Relaxed point defects in RbYS2 (R-3m)

Each is one defect in a periodic cell, named by the atoms that it adds and removes. Nearby atoms may have rearranged, and its site needn't be the most stable one. Unless it was free, the lattice is the bulk crystal's, which may come from another functional.

S in place of one Y atom (Rb12S25Y11, charge -1), relaxed in r2SCAN:
48
Lattice="-8.1337 2.348 -7.6542 -2.0334 -8.218 -7.6542 -10.1671 1.174 7.6542" pbc="T T T"
Y -10.187 -3.564 -11.483
S -10.168 -5.871 -9.991
S -6.196 -5.832 -9.99
S -8.124 -2.362 -9.988
S -12.151 -2.342 -10.022
Rb -16.288 -4.659 -7.706
Rb -12.192 -4.659 -7.631
Rb -4.264 -4.623 -7.588
Rb -10.146 -1.16 -7.638
Rb -6.123 -1.128 -7.628
Rb -8.207 -4.729 -7.536
S -7.733 -7.195 -5.494
S -3.995 -7.054 -5.283
S -18.288 -3.518 -5.3
S -14.253 -3.532 -5.294
S -6.118 -3.469 -5.286
S -10.213 -3.411 -5.322
S -12.142 -0.044 -5.299
S -8.123 0.013 -5.301
S -10.596 -6.579 -4.045
Y -14.129 1.203 -3.991
Y -6.15 -5.872 -3.828
Y -8.201 -2.451 -3.793
Y -12.167 -2.412 -3.78
Y -16.253 -2.329 -3.838
Y -4.095 -2.338 -3.818
Y -10.148 1.158 -3.827
Y -6.113 1.161 -3.837
Y -14.28 -5.768 -3.681
S -1.98 -1.211 -2.399
S -14.293 -1.055 -2.384
S -6.078 -1.146 -2.357
S -7.984 -4.661 -2.287
S -10.148 -1.151 -2.301
S -12.204 2.326 -2.335
S -12.534 -4.503 -2.15
Rb -10.171 -3.597 -0.103
Rb -3.871 -0.068 -0.072
Rb -12.222 -0.042 -0.053
Rb -12.174 -6.971 -0.033
Rb -6.031 -3.487 -0.008
Rb -8.049 0.049 0.05
S -12.239 -2.378 2.307
S -8.163 -2.353 2.306
S -14.202 1.196 2.35
S -10.231 1.122 2.433
Y -10.258 -1.353 3.775
S -8.226 0.103 5.039

S in place of one Y atom (Rb12S25Y11, charge -3), loosely relaxed in r2SCAN:
48
Lattice="-8.1337 2.348 -7.6542 -2.0334 -8.218 -7.6542 -10.1671 1.174 7.6542" pbc="T T T"
Y -10.139 -3.501 -11.476
S -10.131 -5.852 -9.983
S -6.085 -5.86 -10.028
S -8.109 -2.356 -10.026
S -12.126 -2.33 -9.988
Rb -16.244 -4.679 -7.695
Rb -10.092 -1.061 -7.658
Rb -8.164 -4.718 -7.556
Rb -4.219 -4.662 -7.58
Rb -12.112 -4.648 -7.614
Rb -6.145 -1.329 -7.577
Rb -14.106 -1.098 -7.613
S -7.883 -7.124 -5.386
S -10.118 -3.285 -5.376
S -3.997 -7.035 -5.273
S -18.278 -3.517 -5.32
S -14.19 -3.523 -5.338
S -12.148 0.027 -5.253
S -8.093 0.048 -5.269
S -6.093 -3.523 -5.229
S -11.425 -6.712 -4.369
Y -16.258 -2.357 -3.856
Y -6.166 -5.876 -3.771
Y -14.038 -5.838 -3.82
Y -12.128 -2.396 -3.819
Y -8.168 -2.408 -3.771
Y -4.04 -2.329 -3.819
Y -10.138 1.19 -3.817
Y -6.058 1.175 -3.821
Y -14.242 1.268 -3.817
S -14.283 -1.197 -2.481
S -2 -1.157 -2.378
S -10.139 -1.125 -2.293
S -6.05 -1.123 -2.324
S -12.14 2.343 -2.29
S -7.926 -4.581 -2.22
S -12.42 -4.442 -2.129
S -16.155 2.027 -2.118
Rb -12.517 -0.19 -0.21
Rb -12.079 -6.98 -0.098
Rb -10.138 -3.528 -0.049
Rb -3.926 0 -0.008
Rb -8.083 0.08 0.078
S -10.732 0.921 1.816
S -8.118 -2.32 2.315
S -12.207 -2.378 2.368
S -14.259 1.174 2.368
Y -10.064 -1.061 3.822

S in place of one Y atom (Rb12S25Y11, charge -5), relaxed in r2SCAN:
48
Lattice="-8.1337 2.348 -7.6542 -2.0334 -8.218 -7.6542 -10.1671 1.174 7.6542" pbc="T T T"
Y -10.107 -3.444 -11.463
S -10.196 -5.833 -9.951
S -6.186 -5.846 -9.99
S -8.132 -2.359 -10.001
S -12.08 -2.268 -9.944
Rb -16.257 -4.687 -7.672
Rb -10.045 -1.011 -7.674
Rb -4.23 -4.741 -7.598
Rb -14.119 -1.074 -7.592
Rb -12.144 -4.653 -7.542
Rb -8.242 -4.713 -7.518
Rb -6.202 -1.533 -7.505
S -7.335 -7.009 -5.635
S -10.147 -3.23 -5.368
S -18.302 -3.522 -5.303
S -14.266 -3.443 -5.342
S -3.872 -7.046 -5.246
S -6.071 -3.499 -5.155
S -8.142 0.041 -5.227
S -12.205 0.061 -5.237
Y -14.248 -5.797 -3.897
Y -14.431 1.548 -3.888
Y -6.062 -5.845 -3.762
Y -12.202 -2.37 -3.816
Y -16.3 -2.288 -3.82
Y -4 -2.303 -3.822
Y -10.203 1.203 -3.802
Y -6.141 1.198 -3.773
Y -8.195 -2.407 -3.735
S -14.297 -1.186 -2.465
S -1.937 -1.108 -2.432
S -12.44 -4.572 -2.277
S -10.193 -1.132 -2.267
S -6.071 -1.12 -2.296
S -12.177 2.403 -2.297
S -7.917 -4.575 -2.205
S -16.235 1.856 -1.805
Rb -12.575 -0.09 -0.166
Rb -12.092 -6.98 -0.071
Rb -10.208 -3.564 -0.069
Rb -3.774 -0.131 -0.127
Rb -8.158 0.096 0.112
S -10.898 1.157 1.959
S -8.158 -2.439 2.27
S -12.237 -2.347 2.325
S -14.421 1.183 2.386
S -8.085 0.942 3.116
Y -9.887 -0.778 3.735

S in place of one Y atom (Rb12S25Y11, charge -2, atomic moments summing to 0.7 μB), loosely relaxed in r2SCAN:
48
Lattice="-8.1337 2.348 -7.6542 -2.0334 -8.218 -7.6542 -10.1671 1.174 7.6542" pbc="T T T"
Y -10.148 -3.51 -11.494
S -10.133 -5.853 -9.999
S -6.101 -5.854 -10.015
S -8.116 -2.364 -10.013
S -12.137 -2.334 -10.024
Rb -16.256 -4.656 -7.712
Rb -12.13 -4.612 -7.661
Rb -10.115 -1.088 -7.659
Rb -8.182 -4.729 -7.556
Rb -4.171 -4.658 -7.597
Rb -6.116 -1.288 -7.597
Rb -14.116 -1.109 -7.634
S -7.937 -7.138 -5.379
S -10.147 -3.314 -5.377
S -4.013 -7.033 -5.288
S -18.272 -3.51 -5.32
S -14.207 -3.541 -5.322
S -6.094 -3.521 -5.277
S -12.152 0.023 -5.271
S -8.094 0.035 -5.29
S -11.43 -6.625 -4.013
Y -12.126 -2.372 -3.855
Y -16.247 -2.34 -3.854
Y -14.212 1.244 -3.857
Y -6.182 -5.871 -3.799
Y -14.176 -5.849 -3.78
Y -8.172 -2.424 -3.798
Y -4.059 -2.348 -3.834
Y -10.129 1.19 -3.827
Y -6.078 1.177 -3.839
S -14.245 -1.184 -2.438
S -2.038 -1.182 -2.371
S -6.054 -1.133 -2.368
S -10.144 -1.137 -2.316
S -12.152 2.343 -2.318
S -7.938 -4.587 -2.244
S -12.397 -4.513 -2.185
S -16.201 2.081 -2.184
Rb -10.125 -3.54 -0.058
Rb -12.377 -0.106 -0.143
Rb -12.129 -7.006 -0.048
Rb -8.026 0.017 -0.005
Rb -3.961 -0.004 -0.005
S -10.463 1.006 1.966
S -8.134 -2.321 2.331
S -12.185 -2.355 2.351
S -14.229 1.186 2.353
Y -10.119 -1.144 3.872

S in place of one Y atom (Rb12S25Y11, charge -4, atomic moments summing to 0.7 μB), loosely relaxed in r2SCAN:
48
Lattice="-8.1337 2.348 -7.6542 -2.0334 -8.218 -7.6542 -10.1671 1.174 7.6542" pbc="T T T"
Y -10.132 -3.461 -11.487
S -10.181 -5.835 -9.981
S -6.151 -5.829 -10.03
S -12.115 -2.29 -9.992
S -8.142 -2.338 -10.041
Rb -16.294 -4.666 -7.717
Rb -10.075 -1.026 -7.684
Rb -8.193 -4.675 -7.59
Rb -4.188 -4.694 -7.633
Rb -12.172 -4.631 -7.6
Rb -6.178 -1.526 -7.478
S -7.592 -7.068 -5.62
S -14.262 -3.452 -5.363
S -10.136 -3.263 -5.392
S -3.96 -7.029 -5.272
S -18.301 -3.507 -5.327
S -12.192 0.059 -5.258
S -8.129 0.051 -5.258
S -6.079 -3.53 -5.187
Y -14.194 -5.807 -3.911
Y -6.146 -5.868 -3.799
Y -12.169 -2.371 -3.843
Y -8.19 -2.403 -3.758
Y -16.289 -2.294 -3.846
Y -4.028 -2.304 -3.821
Y -10.189 1.199 -3.819
Y -6.117 1.198 -3.807
Y -14.376 1.413 -3.846
S -14.274 -1.163 -2.474
S -1.965 -1.115 -2.426
S -12.428 -4.556 -2.296
S -10.168 -1.121 -2.288
S -6.076 -1.104 -2.32
S -12.195 2.383 -2.317
S -7.92 -4.562 -2.219
S -16.295 1.785 -1.828
Rb -12.124 -6.958 -0.08
Rb -10.191 -3.537 -0.084
Rb -12.483 -0.082 -0.136
Rb -3.817 -0.067 -0.109
Rb -5.986 -3.403 0.035
Rb -8.127 0.176 0.203
S -10.684 1.129 2
S -8.144 -2.375 2.274
S -12.229 -2.336 2.335
S -14.354 1.19 2.35
Y -9.982 -0.902 3.766
S -8.079 0.963 3.774

Rb in place of one S atom (Rb13S23Y12, charge +1), loosely relaxed in r2SCAN:
48
Lattice="-8.1337 2.348 -7.6542 -2.0334 -8.218 -7.6542 -10.1671 1.174 7.6542" pbc="T T T"
Y -10.184 -3.489 -11.608
S -6.161 -5.921 -9.992
S -12.171 -2.389 -10.029
S -8.21 -2.375 -9.992
Rb -10.155 -5.837 -8.471
Rb -16.348 -4.695 -7.693
Rb -10.186 -1.158 -7.695
Rb -12.746 -4.416 -7.503
Rb -7.597 -4.396 -7.491
S -8.138 -7.046 -5.401
S -4.08 -7.03 -5.364
S -10.172 -3.523 -5.405
S -12.249 -0.028 -5.353
S -8.127 -0.018 -5.364
S -18.31 -3.527 -5.316
S -14.338 -3.475 -5.185
S -5.991 -3.459 -5.2
S -16.281 -0.106 -5.192
Y -10.188 1.161 -3.985
Y -10.158 -5.862 -3.925
Y -6.081 1.144 -3.95
Y -14.237 -5.867 -3.833
Y -6.085 -5.874 -3.849
Y -12.208 -2.336 -3.834
Y -8.13 -2.332 -3.849
Y -4.016 -2.316 -3.796
Y -14.228 1.163 -3.834
Y -16.329 -2.379 -3.741
S -12.172 -4.698 -2.414
S -8.134 -4.697 -2.4
S -1.997 -1.152 -2.366
S -10.147 -1.137 -2.405
S -6.12 -1.13 -2.375
S -12.155 2.347 -2.406
S -16.256 2.376 -2.416
S -14.217 -1.162 -2.339
Rb -12.187 -7.035 -0.061
Rb -10.202 -3.584 -0.039
Rb -14.138 -3.512 -0.036
Rb -6.117 -3.526 -0.029
Rb -12.184 0.01 -0.04
Rb -4.062 -0.023 -0.039
Rb -16.214 0.078 -0.036
Rb -8.157 -0.585 0.148
S -12.165 -2.304 2.319
S -14.18 1.185 2.318
S -10.154 1.185 2.264
Y -10.167 -1.174 3.82

Rb in place of one S atom (Rb13S23Y12, charge +3), loosely relaxed in r2SCAN:
48
Lattice="-8.1337 2.348 -7.6542 -2.0334 -8.218 -7.6542 -10.1671 1.174 7.6542" pbc="T T T"
Rb -10.159 -5.866 -15.291
S -12.091 -4.75 -12.824
Y -10.145 -3.144 -11.78
S -6.219 -5.938 -9.999
S -12.087 -2.41 -10.024
S -8.257 -2.414 -10
Rb -10.211 -5.862 -9.808
Rb -16.257 -4.67 -7.685
Rb -4.094 -4.714 -7.663
Rb -10.144 -1.161 -7.654
Rb -6.132 -1.188 -7.662
Rb -12.408 -4.561 -7.422
Rb -7.94 -4.587 -7.42
S -12.413 -0.122 -5.414
S -8.109 -7.058 -5.279
S -10.167 -3.494 -5.28
S -18.395 -3.576 -5.185
S -14.311 -3.535 -5.202
S -6.038 -3.485 -5.215
S -8.126 0.122 -5.169
Y -10.514 0.972 -4.146
Y -5.77 1.007 -4.115
Y -14.157 -5.882 -3.767
Y -6.073 -5.878 -3.8
Y -10.126 -5.846 -3.81
Y -12.26 -2.405 -3.774
Y -8.128 -2.32 -3.8
Y -4.043 -2.332 -3.757
Y -14.315 1.152 -3.775
Y -16.319 -2.373 -3.748
S -8.104 -4.679 -2.359
S -10.149 -1.057 -2.398
S -6.098 -1.05 -2.367
S -12.088 2.307 -2.399
S -12.182 -4.694 -2.315
S -14.265 -1.191 -2.317
S -2.019 -1.166 -2.314
S -16.257 2.364 -2.314
Rb -12.143 0.039 -0.097
Rb -6.171 -3.563 -0.047
Rb -10.139 -3.522 -0.033
Rb -4.044 0.015 0
Rb -8.12 -0.236 0.225
S -12.182 -2.138 2.248
S -14.051 1.091 2.253
S -8.183 -2.403 2.446
S -10.124 1.201 2.371
Y -10.137 -1.098 3.885

Rb in place of one S atom (Rb13S23Y12, charge +2, atomic moments summing to 0.6 μB), relaxed in r2SCAN:
48
Lattice="-8.1337 2.348 -7.6542 -2.0334 -8.218 -7.6542 -10.1671 1.174 7.6542" pbc="T T T"
Y -10.171 -3.361 -11.738
S -6.238 -5.923 -9.999
S -12.125 -2.433 -10.03
S -8.253 -2.437 -10.001
Rb -10.193 -5.832 -8.915
Rb -16.274 -4.69 -7.697
Rb -10.18 -1.176 -7.688
Rb -12.622 -4.456 -7.408
Rb -7.734 -4.472 -7.407
S -4.062 -7.041 -5.36
S -12.294 -0.055 -5.373
S -8.128 -0.003 -5.362
S -8.131 -7.047 -5.338
S -18.307 -3.525 -5.333
S -10.172 -3.52 -5.343
S -14.325 -3.489 -5.168
S -6 -3.467 -5.19
S -16.284 -0.084 -5.178
Y -10.298 1.094 -4.103
Y -5.971 1.091 -4.073
Y -10.153 -5.861 -3.861
Y -14.218 -5.868 -3.79
Y -6.073 -5.881 -3.832
Y -12.217 -2.356 -3.794
Y -8.129 -2.324 -3.834
Y -4.033 -2.327 -3.767
Y -14.248 1.165 -3.797
Y -16.325 -2.376 -3.741
S -12.184 -4.686 -2.366
S -8.116 -4.688 -2.388
S -10.12 -1.062 -2.402
S -6.133 -1.075 -2.377
S -12.074 2.33 -2.4
S -16.25 2.356 -2.368
S -14.228 -1.168 -2.334
S -2.014 -1.163 -2.344
Rb -12.173 0.017 -0.056
Rb -12.182 -7.035 -0.049
Rb -14.217 -3.511 -0.035
Rb -10.16 -3.526 -0.044
Rb -6.134 -3.538 -0.029
Rb -16.249 0.007 -0.033
Rb -4.076 -0.01 -0.034
Rb -8.129 -0.449 0.232
S -12.179 -2.246 2.291
S -14.139 1.144 2.296
S -10.156 1.186 2.321
Y -10.156 -1.154 3.859

Rb in place of one Y atom (Rb13S24Y11, charge -2), relaxed in r2SCAN:
48
Lattice="-8.1337 2.348 -7.6542 -2.0334 -8.218 -7.6542 -10.1671 1.174 7.6542" pbc="T T T"
Y -10.162 -3.533 -11.485
S -10.166 -5.875 -9.988
S -6.145 -5.856 -10.024
S -8.146 -2.397 -10.029
S -12.141 -2.344 -10.005
Rb -16.287 -4.696 -7.709
Rb -10.118 -1.056 -7.696
Rb -12.177 -4.698 -7.606
Rb -8.17 -4.72 -7.6
Rb -4.192 -4.677 -7.615
Rb -6.143 -1.295 -7.618
Rb -14.095 -1.097 -7.607
S -7.852 -7.184 -5.418
S -10.145 -3.217 -5.419
S -4.017 -7.06 -5.287
S -18.298 -3.522 -5.33
S -14.248 -3.515 -5.343
S -6.104 -3.524 -5.267
S -12.174 0.017 -5.261
S -8.116 0.048 -5.284
Y -14.23 -5.864 -3.858
Rb -10.164 -5.872 -3.83
Y -6.105 -5.881 -3.801
Y -16.272 -2.354 -3.849
Y -12.185 -2.363 -3.832
Y -8.147 -2.352 -3.8
Y -4.065 -2.348 -3.83
Y -14.241 1.189 -3.829
Y -10.163 1.174 -3.811
Y -6.097 1.182 -3.83
S -14.258 -1.194 -2.403
S -2.025 -1.176 -2.392
S -6.069 -1.128 -2.351
S -10.162 -1.155 -2.312
S -12.181 2.339 -2.314
S -12.479 -4.557 -2.246
S -7.858 -4.541 -2.216
S -16.284 2.038 -2.243
Rb -12.159 -7.022 -0.062
Rb -10.175 -3.544 -0.057
Rb -12.336 -0.081 -0.055
Rb -3.937 -0.022 -0.047
Rb -8.123 0.018 0.051
S -10.441 1.017 2.21
S -12.229 -2.396 2.345
S -8.133 -2.371 2.308
S -14.288 1.167 2.339
Y -10.15 -1.174 3.795

Rb in place of one Y atom (Rb13S24Y11, charge -1, atomic moments summing to 0.6 μB), relaxed in r2SCAN:
48
Lattice="-8.1337 2.348 -7.6542 -2.0334 -8.218 -7.6542 -10.1671 1.174 7.6542" pbc="T T T"
Y -10.152 -3.539 -11.485
S -10.167 -5.87 -9.984
S -6.142 -5.857 -10.021
S -8.14 -2.394 -10.018
S -12.14 -2.343 -10.005
Rb -16.277 -4.699 -7.696
Rb -10.12 -1.067 -7.708
Rb -12.188 -4.695 -7.617
Rb -8.163 -4.716 -7.613
Rb -4.182 -4.682 -7.608
Rb -6.142 -1.284 -7.607
Rb -14.111 -1.105 -7.608
S -7.858 -7.19 -5.391
S -10.152 -3.214 -5.388
S -4.019 -7.059 -5.291
S -18.299 -3.526 -5.333
S -14.246 -3.512 -5.334
S -6.106 -3.529 -5.269
S -12.16 0.019 -5.282
S -8.122 0.045 -5.295
Y -14.266 -5.863 -3.86
Y -16.282 -2.358 -3.857
Rb -10.165 -5.871 -3.83
Y -6.066 -5.881 -3.8
Y -12.207 -2.335 -3.829
Y -8.121 -2.314 -3.8
Y -4.064 -2.349 -3.83
Y -14.22 1.159 -3.83
Y -10.152 1.179 -3.804
Y -6.108 1.189 -3.83
S -14.272 -1.197 -2.382
S -2.023 -1.17 -2.39
S -12.472 -4.553 -2.272
S -10.167 -1.16 -2.323
S -6.062 -1.129 -2.348
S -16.278 2.036 -2.274
S -12.183 2.336 -2.324
S -7.868 -4.544 -2.247
Rb -12.319 -0.072 -0.054
Rb -3.947 -0.017 -0.053
Rb -12.165 -7.026 -0.049
Rb -10.172 -3.535 -0.04
Rb -8.126 0.011 0.035
S -10.429 1.019 2.24
S -12.237 -2.396 2.34
S -8.128 -2.365 2.32
S -14.29 1.165 2.342
Y -10.177 -1.211 3.794

Y in place of one S atom (Rb12S23Y13, charge +1, atomic moments summing to 1.5 μB), loosely relaxed in r2SCAN:
48
Lattice="-8.1337 2.348 -7.6542 -2.0334 -8.218 -7.6542 -10.1671 1.174 7.6542" pbc="T T T"
S -12.012 -4.805 -12.768
Y -9.901 -3.213 -11.833
S -12.08 -2.449 -10.106
S -6.146 -5.887 -9.974
Y -11.447 -5.142 -10.001
S -8.113 -2.296 -10.043
Rb -16.209 -4.734 -7.674
Rb -4.056 -4.729 -7.659
Rb -10.141 -1.278 -7.719
Rb -8.114 -4.669 -7.633
Rb -12.404 -4.531 -7.2
S -18.185 -3.537 -5.358
S -12.362 -0.177 -5.443
S -8.042 -0.11 -5.384
S -8.1 -7.064 -5.311
S -6.051 -3.55 -5.311
S -10.155 -3.536 -5.251
S -14.302 -3.528 -5.167
Y -10.27 0.786 -4.196
Y -6.114 -5.869 -3.876
Y -14.212 1.151 -3.853
Y -6.087 1.164 -3.85
Y -10.134 -5.884 -3.814
Y -8.08 -2.39 -3.842
Y -16.255 -2.328 -3.773
Y -4.038 -2.339 -3.839
Y -14.258 -5.9 -3.739
Y -12.225 -2.423 -3.749
S -12.052 2.3 -2.456
S -8.08 -4.739 -2.37
S -10.139 -1.211 -2.401
S -6.073 -1.177 -2.371
S -12.176 -4.738 -2.303
S -14.197 -1.164 -2.321
S -2.022 -1.204 -2.321
S -16.204 2.343 -2.349
Rb -6.165 -3.574 -0.056
Rb -12.125 0.11 -0.065
Rb -10.091 -3.501 -0.048
Rb -16.193 -0.032 -0.017
Rb -8.111 -0.039 0.015
Rb -4.051 -0.008 -0.006
Rb -18.247 3.473 0.006
S -12.158 -2.114 2.199
S -8.121 -2.351 2.372
S -14.226 1.199 2.377
S -10.157 1.216 2.397
Y -10.102 -1.095 3.83

Y in place of one S atom (Rb12S23Y13, charge +3), loosely relaxed in r2SCAN:
48
Lattice="-8.1337 2.348 -7.6542 -2.0334 -8.218 -7.6542 -10.1671 1.174 7.6542" pbc="T T T"
Y -10.192 -3.586 -11.806
S -6.026 -5.929 -10.053
S -12.098 -2.476 -9.899
S -8.272 -2.489 -9.88
Y -10.193 -3.531 -8.512
Rb -16.365 -4.691 -7.72
Rb -6.1 -1.196 -7.635
Rb -12.764 -5.056 -7.521
Rb -7.562 -4.998 -7.496
Rb -10.069 -0.499 -7.463
S -10.149 -3.532 -5.772
S -8.13 -7.14 -5.295
S -4.117 -7.124 -5.339
S -18.287 -3.573 -5.305
S -14.294 -3.525 -5.309
S -12.257 0.004 -5.299
S -5.987 -3.56 -5.231
S -8.085 0.116 -5.169
Y -14.179 -5.891 -3.856
Y -10.161 -5.948 -3.915
Y -12.252 -2.356 -3.907
Y -8.06 -2.33 -3.885
Y -5.954 1.117 -3.862
Y -6.155 -5.958 -3.824
Y -16.253 -2.404 -3.836
Y -4.012 -2.326 -3.836
Y -14.321 1.096 -3.826
Y -10.29 1.115 -3.829
S -12.119 -4.679 -2.49
S -8.164 -4.697 -2.479
S -10.166 -1.24 -2.475
S -14.253 -1.247 -2.377
S -6.075 -1.199 -2.394
S -2.016 -1.15 -2.4
S -16.312 2.323 -2.385
S -12.277 2.275 -2.393
Rb -12.136 -6.955 -0.081
Rb -14.123 -3.56 -0.075
Rb -10.106 -3.519 -0.086
Rb -12.218 -0.143 -0.059
Rb -4.118 -0.054 -0.051
Rb -8.146 -0.01 -0.055
Rb -6.162 -3.541 -0.006
S -12.19 -2.38 2.341
S -10.157 1.069 2.336
S -14.193 1.153 2.317
S -8.211 -2.415 2.387
Y -10.183 -1.176 3.811

Y in place of one S atom (Rb12S23Y13, charge +5), loosely relaxed in r2SCAN:
48
Lattice="-8.1337 2.348 -7.6542 -2.0334 -8.218 -7.6542 -10.1671 1.174 7.6542" pbc="T T T"
S -11.858 -4.818 -12.637
Y -9.787 -3.048 -12.058
Y -11.582 -4.833 -10.117
S -12.073 -2.421 -10.054
S -6.186 -5.927 -9.965
S -8.295 -2.497 -10.012
Rb -16.192 -4.698 -7.681
Rb -10.115 -1.198 -7.657
Rb -6.115 -1.199 -7.668
Rb -8.026 -4.679 -7.514
Rb -12.363 -4.575 -7.105
S -12.406 -0.174 -5.42
S -8.078 -7.108 -5.267
S -18.212 -3.577 -5.33
S -6.015 -3.508 -5.279
S -10.135 -3.504 -5.228
S -8.079 0.032 -5.244
S -14.303 -3.538 -5.144
Y -10.397 0.727 -4.228
Y -5.856 1.068 -4
Y -6.259 -5.754 -3.916
Y -14.383 1.067 -3.86
Y -10.141 -5.868 -3.773
Y -8.077 -2.338 -3.808
Y -4.017 -2.257 -3.842
Y -14.191 -5.886 -3.703
Y -16.257 -2.391 -3.717
Y -12.253 -2.448 -3.721
S -8.078 -4.698 -2.361
S -10.134 -1.101 -2.392
S -6.052 -1.116 -2.382
S -11.844 2.388 -2.357
S -12.164 -4.73 -2.278
S -14.23 -1.157 -2.307
S -2.029 -1.208 -2.302
S -16.201 2.335 -2.32
Rb -10.073 -3.486 -0.098
Rb -12.156 0.123 -0.095
Rb -6.199 -3.577 -0.022
Rb -14.23 -3.533 -0.015
Rb -4.035 -0.02 -0.002
Rb -18.238 3.474 -0.01
Rb -8.112 -0.137 0.119
S -12.138 -2.006 2.161
S -14.116 1.161 2.307
S -8.217 -2.407 2.431
S -10.122 1.195 2.423
Y -10.123 -1.052 3.901

Y in place of one S atom (Rb12S23Y13, charge -1, atomic moments summing to 1.5 μB), loosely relaxed in r2SCAN:
48
Lattice="-8.1337 2.348 -7.6542 -2.0334 -8.218 -7.6542 -10.1671 1.174 7.6542" pbc="T T T"
S -12.073 -4.775 -12.811
Y -9.931 -3.262 -11.806
S -12.07 -2.402 -10.086
S -6.151 -5.867 -9.973
S -8.098 -2.302 -10.047
Y -11.486 -5.113 -9.92
Rb -16.197 -4.752 -7.669
Rb -4.067 -4.742 -7.651
Rb -10.127 -1.273 -7.715
Rb -8.123 -4.676 -7.631
Rb -12.415 -4.529 -7.193
S -12.319 -0.172 -5.478
S -18.165 -3.513 -5.388
S -8.059 -0.148 -5.4
S -8.109 -7.075 -5.323
S -10.155 -3.539 -5.26
S -6.052 -3.545 -5.318
S -14.288 -3.511 -5.169
Y -10.237 0.84 -4.153
Y -6.075 -5.883 -3.869
Y -14.178 1.151 -3.859
Y -14.29 -5.893 -3.752
Y -10.125 -5.891 -3.817
Y -12.209 -2.399 -3.759
Y -8.067 -2.407 -3.846
Y -4.043 -2.351 -3.845
Y -16.242 -2.324 -3.79
Y -6.142 1.191 -3.837
S -12.084 2.281 -2.453
S -8.074 -4.757 -2.359
S -10.12 -1.214 -2.399
S -12.179 -4.732 -2.3
S -14.193 -1.171 -2.302
S -6.08 -1.186 -2.347
S -2.012 -1.189 -2.333
S -16.203 2.332 -2.336
Rb -6.16 -3.573 -0.056
Rb -12.115 0.101 -0.063
Rb -10.085 -3.499 -0.05
Rb -16.19 -0.039 -0.014
Rb -8.121 -0.012 -0.001
Rb -4.047 -0.004 -0.004
Rb -18.249 3.468 0.014
S -12.159 -2.15 2.166
S -14.222 1.179 2.347
S -8.113 -2.347 2.363
S -10.175 1.211 2.413
Y -10.111 -1.115 3.822

Y in place of one S atom (Rb12S23Y13, charge -3), loosely relaxed in r2SCAN:
48
Lattice="-8.1337 2.348 -7.6542 -2.0334 -8.218 -7.6542 -10.1671 1.174 7.6542" pbc="T T T"
Y -10.149 -3.668 -11.508
S -6.072 -5.865 -9.991
S -12.217 -2.32 -10.048
S -8.115 -2.322 -9.988
Y -10.152 -5.856 -9.551
Rb -16.26 -4.709 -7.693
Rb -10.195 -1.233 -7.709
Rb -12.411 -4.559 -7.539
Rb -7.904 -4.554 -7.531
S -4.146 -7.014 -5.464
S -18.23 -3.483 -5.466
S -8.144 -0.081 -5.459
S -12.229 -0.013 -5.377
S -8.144 -7.047 -5.324
S -14.275 -3.507 -5.273
S -10.175 -3.527 -5.323
S -6.056 -3.496 -5.295
Y -6.039 -5.892 -3.852
Y -8.124 -2.283 -3.851
Y -10.109 1.21 -3.943
Y -6.208 1.26 -3.862
Y -14.279 -5.869 -3.833
Y -10.166 -5.869 -3.847
Y -16.344 -2.388 -3.81
Y -12.183 -2.321 -3.838
Y -4.059 -2.345 -3.838
Y -14.206 1.176 -3.837
S -12.194 -4.694 -2.368
S -8.125 -4.689 -2.383
S -14.215 -1.162 -2.357
S -10.175 -1.176 -2.375
S -6.082 -1.199 -2.395
S -12.203 2.346 -2.377
S -16.263 2.356 -2.367
S -2.036 -1.175 -2.348
Rb -4.135 0.012 -0.057
Rb -14.188 -3.488 -0.018
Rb -10.178 -3.511 -0.037
Rb -6.133 -3.539 -0.032
Rb -16.215 0.024 -0.02
Rb -12.144 0.034 -0.032
Rb -0.012 -0.005 -0.008
Rb -8.129 -0.247 0.112
S -12.179 -2.353 2.312
S -14.226 1.193 2.309
S -8.141 -2.388 2.376
S -10.165 1.177 2.35
Y -10.189 -1.215 3.821

Y in place of one S atom (Rb12S23Y13, charge +2, atomic moments summing to 0.8 μB), loosely relaxed in r2SCAN:
48
Lattice="-8.1337 2.348 -7.6542 -2.0334 -8.218 -7.6542 -10.1671 1.174 7.6542" pbc="T T T"
S -12.023 -4.802 -12.756
Y -9.877 -3.235 -11.88
S -12.069 -2.463 -10.085
S -8.139 -2.32 -10.054
S -6.152 -5.887 -9.969
Y -11.547 -5.071 -9.972
Rb -16.201 -4.729 -7.676
Rb -10.127 -1.266 -7.716
Rb -8.119 -4.672 -7.638
Rb -12.387 -4.548 -7.146
S -18.184 -3.555 -5.363
S -12.356 -0.166 -5.431
S -8.028 -0.093 -5.374
S -8.104 -7.081 -5.311
S -6.036 -3.541 -5.31
S -14.302 -3.526 -5.156
S -10.146 -3.53 -5.243
Y -10.249 0.77 -4.233
Y -6.153 -5.851 -3.944
Y -14.258 1.122 -3.863
Y -6.059 1.156 -3.851
Y -10.138 -5.885 -3.804
Y -8.079 -2.389 -3.831
Y -16.255 -2.337 -3.761
Y -4.032 -2.298 -3.848
Y -14.249 -5.893 -3.727
Y -12.223 -2.421 -3.741
S -8.063 -4.742 -2.384
S -10.135 -1.188 -2.411
S -6.066 -1.173 -2.378
S -16.198 2.338 -2.351
S -12.027 2.298 -2.436
S -12.172 -4.736 -2.302
S -14.199 -1.16 -2.323
S -2.026 -1.213 -2.323
Rb -10.075 -3.498 -0.069
Rb -12.136 0.094 -0.052
Rb -14.221 -3.554 -0.011
Rb -6.162 -3.579 -0.049
Rb -16.204 -0.031 -0.026
Rb -8.117 -0.036 0.015
Rb -4.046 -0.011 -0.009
Rb -18.243 3.473 -0.004
S -12.156 -2.127 2.21
S -8.131 -2.359 2.37
S -14.221 1.204 2.374
S -10.156 1.208 2.407
Y -10.106 -1.099 3.838
